Relaxed crystal structures

KAc5Se8 (I-4), relaxed in r2SCAN+rVV10:
{"group": "I-4", "cell": {"a": 9.407, "c": 9.354}, "sites": [["K", "2a", 0, 0, 0], ["Ac", "2c", 0, 0.5, 0.25], ["Ac", "8g", 0.1309, 0.2521, 0.6289], ["Se", "8g", 0.0751, 0.1789, 0.3086], ["Se", "8g", 0.0772, 0.3314, 0.9509]]}

K3Se5 (P1), relaxed in r2SCAN+rVV10:
{"group": "P1", "cell": {"a": 6.462, "b": 8.661, "c": 9.978, "alpha": 85.25, "beta": 72.24, "gamma": 72.01}, "sites": [["K", "1a", 0, 0, 0], ["K", "1a", -0.0134, 0.5211, 0.1664], ["K", "1a", 0.3199, 0.5253, 0.4807], ["K", "1a", 0.3647, 0.0599, 0.3305], ["K", "1a", 0.6638, 0.5374, 0.8281], ["K", "1a", 0.7461, 0.0281, 0.6462], ["Se", "1a", 0.0468, 0.8217, 0.3063], ["Se", "1a", 0.1723, 0.2069, 0.6953], ["Se", "1a", 0.1625, 0.5646, 0.8235], ["Se", "1a", 0.2798, 0.923, 0.6651], ["Se", "1a", 0.3021, 0.286, 0.8852], ["Se", "1a", 0.4249, 0.7265, 0.1454], ["Se", "1a", 0.5213, 0.9426, 0.9981], ["Se", "1a", 0.5876, 0.3479, 0.1686], ["Se", "1a", 0.8133, 0.2006, 0.3163], ["Se", "1a", 0.8541, 0.3682, 0.4824]]}
